Relaxed structures from a DFT study of interstitial H in amorphous InGaZnO4 of low density (5.24 g/cm³)

They can include metastable forms and reference structures, such as a clean host or a free molecule. Learned potentials proposed many of the starting structures, and made any amorphous part.

A periodic cell (Ga24HIn24O96Zn24, charge +1), relaxed in HSE06:
169
Lattice="13.4954 0 0 0 13.4954 0 0 0 13.4954" pbc="T T T"
O 9.913 9.65 0.124
O 4.678 11.11 0.119
H 0.197 0.956 0.199
O 9.607 1.588 0.206
Ga 6.068 7.643 0.232
O 12.902 0.383 0.329
O 4.467 0.896 0.307
In 8.95 13.139 0.34
O 1.833 12.516 0.533
O 12.774 10.369 0.627
O 6.063 5.848 0.735
Ga 0.811 5.914 0.717
O 2.593 6.273 0.717
O 2.066 9.454 0.797
Zn 8.353 2.841 0.877
O 0.718 4.077 0.966
O 10.764 12.39 1.039
Ga 11.05 10.595 1.13
Zn 3.057 11.018 1.134
In 5.838 12.46 1.113
Zn 8.919 8.319 1.206
Zn 2.126 2.698 1.281
O 4.768 7.975 1.518
Zn 0.365 9.078 1.535
O 3.731 3.583 1.661
In 4.247 5.584 1.797
O 13.457 7.087 1.844
O 7.845 12.168 1.772
O 11.832 2.165 1.989
In 11.824 0.108 2.311
O 10.238 7.533 2.343
Zn 13.113 3.539 2.399
In 4.545 1.888 2.51
Zn 1.658 12.922 2.523
Zn 11.697 6.413 2.636
O 8.814 3.219 2.668
O 5.286 0.026 2.84
O 2.229 1.305 2.78
O 5.924 10.774 2.893
O 11.52 4.535 2.97
Zn 5.309 8.954 3.013
O 8.34 9.287 3.044
O 11.117 10.258 2.987
O 6.038 3.203 3.121
Ga 10.488 2.722 3.239
Ga 7.804 11.031 3.201
O 2.946 11.451 3.229
O 13.313 12.493 3.167
O 10.237 0.792 3.48
O 0.363 9.562 3.497
Ga 10.035 8.843 3.6
O 4.241 5.766 3.81
Ga 12.667 10.884 3.847
Zn 0.625 7.545 3.888
Ga 7.594 2.873 4.001
O 0.381 3.482 4.216
In 4.797 12.033 4.171
O 2.383 8.037 4.273
Zn 2.148 9.97 4.337
O 12.6 6.582 4.537
O 8.906 11.803 4.475
In 1.882 2.23 4.637
Ga 9.008 0.136 4.671
O 3.922 2.568 4.776
In 5.176 4.266 4.812
O 5.243 8.467 4.863
O 7.724 1.359 5.001
In 12.179 4.442 4.995
O 10.576 3.101 5.059
O 10.367 8.393 5.321
O 7.175 4.015 5.442
In 3.771 7.064 5.408
O 6.304 11.14 5.521
O 12.235 11.113 5.601
Zn 10.388 11.619 5.9
Ga 6.258 9.38 6.033
O 4.334 12.977 5.978
O 2.092 10.675 6.249
O 2.082 1.065 6.34
Zn 4.258 1.406 6.291
O 9.905 13.489 6.341
In 11.937 7.298 6.394
O 4.658 5.451 6.488
Zn 10.494 1.874 6.588
O 7.628 8.424 6.822
Ga 9.397 8.811 6.82
Zn 2.507 12.584 6.819
O 12.088 5.245 6.903
O 0.015 8.476 6.959
O 12.291 2.233 7.125
In 7.34 2.99 7.187
O 2.969 7.79 7.238
In 0.075 10.645 7.152
O 9.688 10.524 7.353
In 5.687 11.951 7.356
O 5.465 2.1 7.605
O 5.451 9.768 7.694
In 0.567 1.318 7.77
In 3.386 9.788 7.81
O 1.007 3.455 7.872
Ga 12.715 3.865 7.915
O 10.567 7.849 7.886
O 0.805 12.624 7.897
O 8.953 2.05 8.021
Ga 1.326 7.785 8.043
Zn 8.816 13.475 8.009
Ga 5.102 5.346 8.25
O 6.95 13.13 8.35
O 3.752 11.879 8.372
O 6.819 4.577 8.568
Zn 6.903 7.951 8.558
O 12.37 10.89 8.831
O 1.658 9.415 8.977
Ga 10.555 10.8 8.971
Zn 1.828 4.624 9.104
O 0.854 6.381 9.107
O 5.405 6.966 9.12
O 3.767 4.588 9.246
O 9.948 12.496 9.287
In 5.746 1.133 9.397
O 8.448 7.104 9.524
O 12.138 3.791 9.643
O 13.374 1.026 9.705
Ga 10.168 7.789 9.683
Ga 7.84 5.382 9.933
In 0.096 12.399 9.911
Zn 8.931 2.332 10.09
O 9.931 9.538 10.25
Ga 3.699 12.138 10.227
O 9.206 4.25 10.334
Zn 10.906 4.994 10.422
Ga 12.19 2.136 10.503
O 11.481 6.811 10.565
O 7.339 1.391 10.689
O 5.244 13.016 10.671
O 10.521 1.403 10.766
Ga 1.897 9.696 10.819
O 3.632 10.363 10.804
O 2.323 13.158 10.838
O 4.553 2.19 10.943
Ga 3.679 3.79 10.931
O 1.833 3.911 11.024
Zn 5.149 6.616 10.975
In 0.097 6.83 10.97
Ga 10.465 13.06 10.954
Zn 7.128 12.514 11.222
O 6.926 10.562 11.265
O 0.733 10.966 11.315
O 12.136 12.551 11.446
O 6.937 5.775 11.464
O 1.646 8.075 11.647
O 9.14 12.203 11.933
O 4.484 4.997 12.04
In 8.715 9.98 12.006
Zn 5.217 10.131 12.001
O 12.488 2.877 12.176
O 4.883 8.075 12.285
In 5.944 1.537 12.385
Ga 0.681 3.591 12.448
O 0.12 5.557 12.528
In 2.795 0.411 12.679
Ga 6.182 4.751 12.769
In 13.47 11.934 13.015
O 1.524 1.979 13.113
O 6.965 13.38 13.082
O 6.857 3.165 13.287
In 3.08 8.043 13.341
O 7.619 8.424 13.356
Zn 11.47 1.91 13.473

A periodic cell (Ga24HIn24O96Zn24, charge +1), relaxed in r2SCAN:
169
Lattice="13.4954 0 0 0 13.4954 0 0 0 13.4954" pbc="T T T"
Zn 11.758 1.738 0.126
O 9.975 9.599 0.098
O 9.864 1.528 0.237
O 4.71 11.196 0.167
O 4.564 1.047 0.299
Ga 6.038 7.765 0.27
O 2.006 12.726 0.308
In 8.966 13.184 0.362
O 2.603 6.325 0.631
O 12.991 0.252 0.678
Ga 0.797 5.946 0.734
O 6.007 5.955 0.694
O 12.83 10.423 0.68
Zn 8.684 2.86 0.851
O 2.069 9.623 0.872
O 0.84 4.116 1.022
In 5.793 12.715 1.032
Zn 1.232 0.997 1.084
Ga 11.085 10.555 1.144
Zn 3.029 11.243 1.1
Zn 8.943 8.287 1.164
O 10.645 12.307 1.216
H 2.476 3.76 1.52
O 4.706 8.064 1.528
Zn 0.384 9.127 1.617
In 4.221 5.702 1.81
O 7.745 12.278 1.761
O 13.471 7.127 1.886
O 3.335 3.767 2.003
O 11.934 2.117 2.179
O 10.191 7.455 2.338
In 11.803 0.009 2.449
In 4.265 1.904 2.354
Zn 13.176 3.569 2.395
Zn 11.691 6.388 2.64
O 8.804 3.118 2.71
O 5.067 0.059 2.807
O 2.069 1.073 2.875
O 5.882 3.147 2.949
O 8.355 9.297 2.942
O 11.527 4.516 2.981
O 11.17 10.131 2.994
O 5.945 10.773 2.967
Zn 5.177 9.032 3.054
Ga 7.817 11.042 3.123
Zn 1.657 12.689 3.196
Ga 10.504 2.697 3.315
O 2.993 11.345 3.356
O 13.28 12.399 3.428
O 10.235 0.776 3.577
Ga 10.005 8.79 3.582
O 0.397 9.509 3.593
O 4.51 5.898 3.805
Ga 7.419 2.684 3.853
Zn 0.603 7.478 3.915
Ga 12.624 10.747 3.986
O 0.411 3.61 4.243
In 4.878 12.082 4.212
O 2.385 7.905 4.254
Zn 2.194 9.835 4.434
O 8.957 11.742 4.428
In 1.808 2.256 4.636
O 12.545 6.583 4.551
Ga 8.943 0.081 4.667
O 3.854 2.529 4.73
O 7.503 1.14 4.818
In 5.115 4.205 4.752
O 5.07 8.637 4.934
In 12.161 4.448 5.043
O 10.553 3.119 5.125
O 7.079 3.822 5.346
O 10.355 8.404 5.316
In 3.789 7.025 5.452
O 6.388 11.232 5.588
O 12.159 10.985 5.728
Zn 10.354 11.636 5.937
Ga 6.277 9.456 5.998
O 4.325 12.982 6.023
O 2.056 1.052 6.327
Zn 4.206 1.413 6.278
O 2.104 10.63 6.279
O 9.831 0.011 6.362
In 11.909 7.311 6.419
O 4.543 5.336 6.513
Zn 10.505 1.883 6.627
O 7.633 8.411 6.678
Ga 9.385 8.867 6.798
Zn 2.503 12.556 6.836
O 12.117 5.272 6.969
O 0.013 8.457 6.989
O 12.318 2.302 7.136
In 7.26 2.985 7.198
In 0.089 10.621 7.249
O 2.958 7.744 7.277
O 9.608 10.572 7.402
In 5.723 11.987 7.416
O 5.382 2.091 7.627
O 5.544 9.753 7.741
In 0.583 1.337 7.8
In 3.433 9.726 7.809
O 10.514 7.883 7.891
O 0.81 12.622 7.906
O 8.925 2.092 8.014
O 1.064 3.481 8.008
Ga 12.765 3.907 7.996
Zn 8.804 0.034 8.065
Ga 1.306 7.759 8.085
Ga 5.051 5.36 8.274
O 3.767 11.805 8.346
Zn 6.873 8.109 8.446
O 6.792 4.662 8.478
O 6.955 13.159 8.486
O 5.352 7.089 8.946
O 12.352 10.925 8.906
O 1.64 9.426 8.973
Ga 10.532 10.859 8.995
O 0.857 6.367 9.169
Zn 1.887 4.639 9.262
O 9.972 12.573 9.314
In 5.62 1.1 9.444
O 3.857 4.708 9.518
O 8.334 7.233 9.534
O 13.342 1.079 9.717
O 12.159 3.852 9.732
Ga 10.103 7.85 9.685
Ga 7.755 5.477 9.864
In 0.101 12.464 9.962
Zn 8.879 2.449 10.081
Ga 3.647 12.053 10.181
O 9.138 4.386 10.292
O 9.899 9.597 10.262
Zn 10.86 5.063 10.359
O 7.133 1.831 10.624
Ga 12.191 2.184 10.593
O 11.423 6.869 10.551
O 10.466 1.508 10.728
O 5.181 12.914 10.714
O 2.247 13.108 10.657
Zn 5.28 7.128 10.795
Ga 1.817 9.704 10.825
O 3.589 10.308 10.832
O 4.219 1.91 10.905
In 0.045 6.813 11.023
Ga 10.461 13.161 10.99
Ga 3.705 3.693 11.095
O 1.902 4.073 11.193
O 6.633 5.826 11.298
O 6.898 10.573 11.317
O 0.646 10.953 11.346
Zn 7.036 12.515 11.347
O 12.152 12.747 11.545
O 1.605 8.095 11.687
O 9.123 12.247 11.94
In 8.727 10.024 12.027
Zn 5.171 10.251 12.053
In 3.032 0.626 12.306
O 12.635 2.777 12.282
O 4.849 8.156 12.306
In 6.003 1.944 12.445
O 4.799 3.908 12.534
Ga 0.795 3.572 12.62
O 0.009 5.578 12.603
Ga 6.358 4.83 12.803
O 7.011 0.133 13.012
O 1.819 2.074 13.123
In 0.048 12.014 13.065
O 7.389 3.392 13.16
O 7.627 8.421 13.321
In 3.012 8.181 13.371

A periodic cell (Ga24HIn24O96Zn24, charge +1), relaxed in HSE06:
169
Lattice="13.4954 0 0 0 13.4954 0 0 0 13.4954" pbc="T T T"
Zn 11.756 1.751 0.12
O 9.975 9.602 0.098
O 9.86 1.519 0.249
O 4.727 11.22 0.178
O 4.569 1.054 0.283
Ga 6.042 7.743 0.273
O 1.989 12.723 0.295
In 8.971 13.179 0.36
O 12.978 0.249 0.668
Ga 0.803 5.944 0.729
O 5.981 5.935 0.688
O 2.607 6.333 0.651
O 12.822 10.433 0.658
Zn 8.694 2.867 0.856
O 2.093 9.613 0.878
O 0.84 4.119 1.012
In 5.8 12.735 1.029
Zn 1.228 0.979 1.081
Ga 11.085 10.558 1.143
Zn 3.028 11.249 1.072
Zn 8.949 8.279 1.161
O 10.634 12.303 1.238
H 2.494 3.752 1.497
O 4.73 8.052 1.54
Zn 0.389 9.147 1.601
In 4.218 5.706 1.823
O 7.742 12.286 1.75
O 13.478 7.128 1.874
O 3.356 3.76 1.962
O 11.936 2.123 2.169
In 4.277 1.911 2.341
In 11.803 0.019 2.438
Zn 13.189 3.566 2.402
O 10.18 7.44 2.35
Zn 11.694 6.393 2.635
O 8.813 3.123 2.72
O 5.043 0.06 2.788
O 2.06 1.083 2.883
O 8.364 9.308 2.93
O 5.875 3.144 2.967
O 11.544 4.522 2.978
O 11.178 10.111 2.984
O 5.954 10.784 2.986
Zn 5.22 9.03 3.057
Ga 7.82 11.05 3.11
Zn 1.652 12.7 3.222
Ga 10.515 2.702 3.317
O 2.991 11.363 3.389
O 13.266 12.403 3.413
O 10.266 0.784 3.589
Ga 10.001 8.784 3.581
O 0.396 9.521 3.579
O 4.466 5.87 3.813
Ga 7.42 2.683 3.851
Zn 0.604 7.487 3.891
Ga 12.621 10.752 3.972
In 4.877 12.098 4.207
O 0.417 3.6 4.253
O 2.376 7.912 4.288
Zn 2.184 9.843 4.438
O 8.954 11.746 4.416
Ga 8.953 0.082 4.646
In 1.817 2.258 4.639
O 12.551 6.591 4.559
O 7.498 1.111 4.747
O 3.845 2.549 4.753
In 5.116 4.205 4.761
O 5.103 8.594 4.928
In 12.176 4.462 5.027
O 10.583 3.131 5.118
O 10.35 8.393 5.313
O 7.067 3.795 5.361
In 3.788 7.026 5.454
O 6.352 11.226 5.595
O 12.162 10.998 5.711
Zn 10.347 11.641 5.935
Ga 6.258 9.454 6.007
O 4.311 12.988 6.019
O 9.82 0.017 6.349
O 2.032 1.062 6.328
Zn 4.205 1.42 6.289
O 2.071 10.632 6.295
In 11.912 7.305 6.42
O 4.56 5.355 6.514
Zn 10.501 1.888 6.615
O 7.63 8.437 6.697
Ga 9.39 8.852 6.797
Zn 2.489 12.561 6.842
O 12.134 5.267 6.952
O 13.478 8.465 7.037
O 12.309 2.285 7.155
In 7.244 3.013 7.229
In 0.064 10.633 7.24
O 2.941 7.753 7.268
O 9.64 10.55 7.396
In 5.692 11.982 7.407
O 5.386 2.097 7.641
O 5.503 9.756 7.727
In 0.573 1.342 7.801
In 3.407 9.732 7.798
O 10.504 7.851 7.885
O 0.792 12.63 7.908
Zn 8.791 0.035 8.047
O 8.905 2.101 8.005
O 1.044 3.478 8.022
Ga 12.748 3.898 7.99
Ga 1.303 7.769 8.098
Ga 5.045 5.37 8.277
O 3.753 11.8 8.347
Zn 6.877 8.085 8.445
O 6.934 13.165 8.428
O 6.792 4.683 8.489
O 12.349 10.94 8.9
O 5.353 7.087 8.966
O 1.662 9.415 8.998
Ga 10.533 10.859 8.996
O 0.866 6.388 9.2
Zn 1.871 4.641 9.272
O 9.946 12.561 9.317
In 5.64 1.088 9.438
O 3.852 4.693 9.501
O 8.346 7.226 9.542
O 13.349 1.076 9.718
O 12.131 3.839 9.717
Ga 10.112 7.844 9.681
Ga 7.762 5.479 9.881
In 0.103 12.468 9.955
Zn 8.888 2.453 10.078
Ga 3.658 12.057 10.182
O 9.14 4.391 10.312
O 9.906 9.589 10.259
Zn 10.869 5.06 10.392
O 7.132 1.834 10.616
Ga 12.194 2.179 10.584
O 11.43 6.876 10.562
O 10.474 1.497 10.727
O 5.212 12.896 10.673
O 2.269 13.112 10.669
Zn 5.29 7.114 10.816
Ga 1.825 9.718 10.839
O 4.224 1.885 10.891
O 3.587 10.33 10.865
In 0.045 6.843 11.035
Ga 10.46 13.153 10.981
Ga 3.714 3.666 11.064
O 1.916 4.05 11.195
O 6.649 5.827 11.317
O 0.653 10.974 11.338
O 6.915 10.561 11.354
Zn 7.036 12.499 11.37
O 12.15 12.74 11.527
O 1.59 8.121 11.713
In 8.744 10.018 12.027
O 9.138 12.241 11.954
Zn 5.176 10.25 12.072
In 3.026 0.64 12.305
O 12.638 2.784 12.269
O 4.843 8.152 12.322
In 6.01 1.939 12.429
O 4.823 3.886 12.484
Ga 0.802 3.566 12.616
O 0.031 5.591 12.591
Ga 6.358 4.815 12.805
O 7.016 0.137 13.012
O 1.811 2.064 13.125
In 0.036 12.023 13.051
O 7.379 3.38 13.178
O 7.631 8.388 13.32
In 3.017 8.171 13.381

A periodic cell (Ga24HIn24O96Zn24, charge +1), relaxed in r2SCAN:
169
Lattice="13.4954 0 0 0 13.4954 0 0 0 13.4954" pbc="T T T"
O 9.724 1.521 0.136
Zn 11.7 1.7 0.059
O 4.77 11.046 0.193
In 8.865 13.132 0.23
O 1.986 12.655 0.313
O 4.511 1.008 0.374
Ga 6.005 7.852 0.368
O 1.939 9.555 0.525
O 12.963 0.215 0.605
O 12.815 10.438 0.597
Ga 0.719 5.964 0.713
O 2.522 6.314 0.72
Zn 8.488 2.76 0.842
O 6.017 6.03 0.786
Zn 2.989 11.071 0.939
O 0.543 4.146 0.996
Ga 11.068 10.507 1.038
In 5.7 12.65 1.044
Zn 8.992 8.242 1.06
O 10.495 12.232 1.145
Zn 2.131 3.05 1.241
Zn 0.374 9.124 1.525
O 4.668 8.167 1.62
Zn 1.066 0.04 1.835
O 7.679 12.34 1.758
In 4.21 5.826 1.897
O 13.405 7.14 1.853
O 3.657 3.813 1.963
O 11.775 2.075 2.066
O 10.235 7.425 2.259
In 11.667 13.448 2.333
Zn 13.038 3.465 2.433
In 4.33 1.86 2.475
O 2.078 1.494 2.637
Zn 11.683 6.329 2.631
O 8.72 2.946 2.715
O 8.493 9.293 2.761
O 11.284 10.108 2.892
O 4.833 13.359 2.873
O 11.411 4.464 3.008
O 3.275 10.754 3
Ga 7.966 10.997 2.994
O 5.954 2.978 3.086
Zn 4.923 9.416 3.073
O 13.33 12.507 3.151
Ga 10.441 2.661 3.298
H 3.622 11.622 3.263
O 6.162 10.88 3.402
Ga 10.105 8.786 3.493
O 0.484 9.521 3.498
O 10.239 0.738 3.613
Ga 12.773 10.86 3.791
Ga 7.445 2.455 3.941
O 4.712 5.934 3.856
Zn 0.604 7.472 3.867
O 2.401 7.804 4.248
O 0.288 3.465 4.252
O 9.123 11.607 4.332
Zn 2.24 9.751 4.43
O 12.56 6.525 4.512
In 5.837 12.632 4.545
O 7.373 0.688 4.574
In 1.808 2.215 4.61
Ga 9.032 13.401 4.657
O 3.848 2.56 4.818
In 5.202 4.182 4.759
In 12.073 4.394 5.038
O 4.991 8.876 5.031
O 10.438 3.066 5.119
O 10.341 8.376 5.248
O 7.106 3.514 5.448
In 3.926 7.081 5.429
O 12.296 11.081 5.554
Zn 10.462 11.532 5.893
O 6.774 11.383 6.035
Ga 6.307 9.596 6.05
O 2.179 10.633 6.212
O 4.551 13.032 6.176
O 2.096 0.981 6.28
Zn 4.158 1.451 6.376
In 11.919 7.291 6.359
O 9.772 13.415 6.375
O 4.719 5.391 6.495
Zn 10.426 1.813 6.61
O 7.573 8.416 6.732
Ga 9.346 8.789 6.742
Zn 2.603 12.535 6.772
O 12.034 5.23 6.94
O 0.049 8.457 6.853
O 12.242 2.216 7.077
In 0.134 10.62 7.124
O 3.021 7.727 7.247
O 9.691 10.489 7.32
In 7.25 3.043 7.417
In 0.531 1.253 7.678
O 5.402 2.039 7.716
O 1.012 3.396 7.771
O 10.517 7.824 7.819
In 3.446 9.722 7.783
O 5.537 9.755 7.837
In 5.741 11.967 7.753
O 0.856 12.586 7.845
Ga 12.72 3.831 7.898
O 8.895 1.99 8.036
Ga 1.333 7.756 7.966
Zn 8.771 13.438 8.102
Ga 5.049 5.41 8.288
O 3.707 11.814 8.427
Zn 6.794 8.11 8.543
O 6.787 4.696 8.592
O 12.392 10.871 8.789
O 1.649 9.397 8.907
Ga 10.577 10.775 8.922
O 7.014 13.075 8.923
Zn 1.861 4.585 8.966
O 0.831 6.313 8.954
O 5.348 7.02 9.165
O 10.037 12.494 9.233
O 3.782 4.506 9.256
O 8.369 7.222 9.5
O 13.296 1.023 9.604
In 5.512 1.215 9.575
Ga 10.137 7.81 9.622
O 12.184 3.787 9.65
In 0.07 12.418 9.868
Ga 7.821 5.495 9.95
Zn 8.874 2.408 10.095
O 9.199 4.331 10.201
O 9.932 9.554 10.203
Zn 10.904 5.032 10.262
Ga 3.514 12.109 10.269
O 11.485 6.823 10.446
Ga 12.138 2.105 10.484
O 10.43 1.421 10.677
O 7.083 1.979 10.665
Ga 1.812 9.649 10.774
O 5.026 13.042 10.773
O 2.155 13.216 10.756
O 1.728 4.16 10.938
In 0.118 6.708 10.852
O 3.537 10.362 10.891
Ga 10.445 13.073 10.922
Ga 3.562 3.884 11.026
Zn 5.194 6.69 11.034
Zn 7.008 12.455 11.03
O 6.865 10.518 11.143
O 4.246 2.154 11.18
O 0.644 10.925 11.244
O 6.981 5.868 11.52
O 1.652 7.98 11.52
O 12.14 12.707 11.46
O 9.083 12.188 11.835
In 8.677 9.971 11.941
Zn 5.194 10.155 12.001
O 4.522 5.031 12.072
O 12.529 2.742 12.172
O 4.869 8.131 12.328
Ga 0.611 3.678 12.38
In 2.868 0.696 12.462
In 5.979 1.749 12.473
O 0.008 5.578 12.526
Ga 6.226 4.894 12.867
O 6.908 13.432 12.894
O 1.829 2.373 12.993
In 0.029 11.997 12.955
In 3.005 8.058 13.258
O 6.93 3.316 13.427
O 7.568 8.547 13.354
O 10.021 9.53 13.439

A periodic cell (Ga24HIn24O96Zn24, charge +1), relaxed in HSE06:
169
Lattice="13.4954 0 0 0 13.4954 0 0 0 13.4954" pbc="T T T"
O 9.712 1.52 0.144
Zn 11.692 1.717 0.053
O 4.767 11.064 0.199
In 8.869 13.133 0.226
O 1.962 12.658 0.317
O 4.513 0.994 0.354
Ga 6.009 7.832 0.364
O 1.954 9.545 0.543
O 12.944 0.22 0.606
O 12.802 10.447 0.578
Ga 0.734 5.953 0.709
O 2.532 6.318 0.735
Zn 8.487 2.774 0.846
O 6.009 6.01 0.778
Zn 2.983 11.08 0.934
O 0.546 4.147 1.006
Ga 11.063 10.518 1.04
In 5.714 12.645 1.044
Zn 8.988 8.244 1.066
Zn 2.119 3.04 1.241
O 10.492 12.24 1.153
Zn 0.366 9.136 1.51
O 4.687 8.154 1.619
O 7.688 12.328 1.738
Zn 1.05 0.045 1.84
O 13.409 7.134 1.835
O 3.691 3.783 1.882
In 4.22 5.793 1.886
O 11.759 2.087 2.065
O 10.223 7.422 2.271
In 11.651 13.467 2.327
In 4.339 1.86 2.444
Zn 13.03 3.465 2.438
O 2.086 1.496 2.649
Zn 11.682 6.336 2.624
O 8.709 2.953 2.726
O 8.492 9.3 2.771
O 11.276 10.103 2.888
O 4.859 13.381 2.857
O 11.413 4.472 3.009
O 3.28 10.755 3.009
Ga 7.962 11.002 2.993
O 5.929 2.977 3.118
Zn 4.936 9.415 3.068
O 13.295 12.516 3.146
Ga 10.434 2.674 3.303
H 3.633 11.615 3.269
O 6.157 10.905 3.382
Ga 10.098 8.783 3.498
O 0.47 9.537 3.485
O 10.238 0.751 3.615
Zn 0.599 7.482 3.843
Ga 12.757 10.868 3.786
Ga 7.431 2.463 3.947
O 4.628 5.895 3.856
O 0.288 3.453 4.258
O 2.38 7.82 4.282
O 9.113 11.621 4.327
Zn 2.221 9.763 4.427
O 12.561 6.535 4.516
In 5.832 12.641 4.535
O 7.371 0.69 4.56
In 1.812 2.218 4.613
Ga 9.028 13.412 4.647
In 5.192 4.187 4.779
O 3.826 2.596 4.856
In 12.086 4.407 5.024
O 5.025 8.838 5.009
O 10.465 3.077 5.117
O 10.339 8.365 5.25
In 3.913 7.088 5.425
O 7.095 3.515 5.457
O 12.292 11.087 5.55
Zn 10.451 11.539 5.893
O 6.741 11.371 6.015
Ga 6.296 9.584 6.055
O 2.155 10.639 6.221
O 4.547 13.041 6.159
O 2.076 0.986 6.28
Zn 4.153 1.458 6.387
In 11.925 7.286 6.361
O 9.765 13.423 6.364
O 4.743 5.424 6.492
Zn 10.432 1.817 6.604
O 7.578 8.432 6.75
Ga 9.355 8.774 6.747
Zn 2.588 12.54 6.769
O 12.062 5.225 6.921
O 0.023 8.464 6.9
O 12.244 2.197 7.095
In 0.113 10.632 7.119
O 3.006 7.747 7.239
O 9.719 10.468 7.319
In 7.246 3.049 7.417
In 0.529 1.255 7.687
O 5.414 2.037 7.726
In 5.723 11.965 7.726
O 1.002 3.393 7.788
O 10.518 7.798 7.818
In 3.427 9.734 7.78
O 5.505 9.764 7.815
O 0.839 12.591 7.848
Ga 12.712 3.82 7.892
O 8.883 1.999 8.029
Ga 1.332 7.768 7.984
Zn 8.769 13.441 8.095
Ga 5.06 5.413 8.285
O 3.705 11.82 8.419
Zn 6.808 8.089 8.543
O 6.796 4.693 8.595
O 12.393 10.881 8.789
O 1.669 9.394 8.932
Ga 10.58 10.771 8.927
O 7.002 13.059 8.879
Zn 1.853 4.589 8.979
O 0.847 6.338 8.997
O 3.787 4.508 9.237
O 5.363 7.013 9.169
O 10.022 12.481 9.237
O 8.387 7.208 9.506
O 13.307 1.017 9.609
In 5.544 1.201 9.567
O 12.162 3.772 9.635
Ga 10.148 7.803 9.623
In 0.07 12.418 9.865
Ga 7.831 5.49 9.958
Zn 8.887 2.413 10.095
O 9.205 4.334 10.231
O 9.939 9.544 10.205
Zn 10.918 5.022 10.302
Ga 3.531 12.118 10.262
Ga 12.144 2.099 10.477
O 11.491 6.825 10.467
O 10.442 1.41 10.673
O 7.104 1.933 10.668
O 5.053 13.035 10.743
Ga 1.822 9.669 10.791
O 2.187 13.226 10.766
O 1.757 4.109 10.932
In 0.113 6.75 10.874
O 3.541 10.381 10.899
Ga 10.447 13.066 10.916
Ga 3.59 3.865 10.997
Zn 5.201 6.689 11.039
Zn 7.01 12.445 11.035
O 4.279 2.146 11.167
O 6.88 10.512 11.172
O 0.664 10.958 11.249
O 12.141 12.699 11.448
O 6.984 5.858 11.521
O 1.63 8.013 11.555
O 9.095 12.187 11.844
In 8.687 9.968 11.944
O 4.534 5.016 12.047
Zn 5.195 10.155 12.014
O 12.531 2.752 12.159
O 4.858 8.125 12.339
Ga 0.628 3.663 12.363
In 2.862 0.693 12.471
In 5.984 1.731 12.462
O 0.056 5.569 12.51
Ga 6.224 4.879 12.857
O 6.912 13.431 12.905
O 1.808 2.346 13.001
In 0.013 12.012 12.954
In 3.011 8.056 13.281
O 6.925 3.301 13.41
O 7.569 8.523 13.35
O 10.009 9.542 13.448
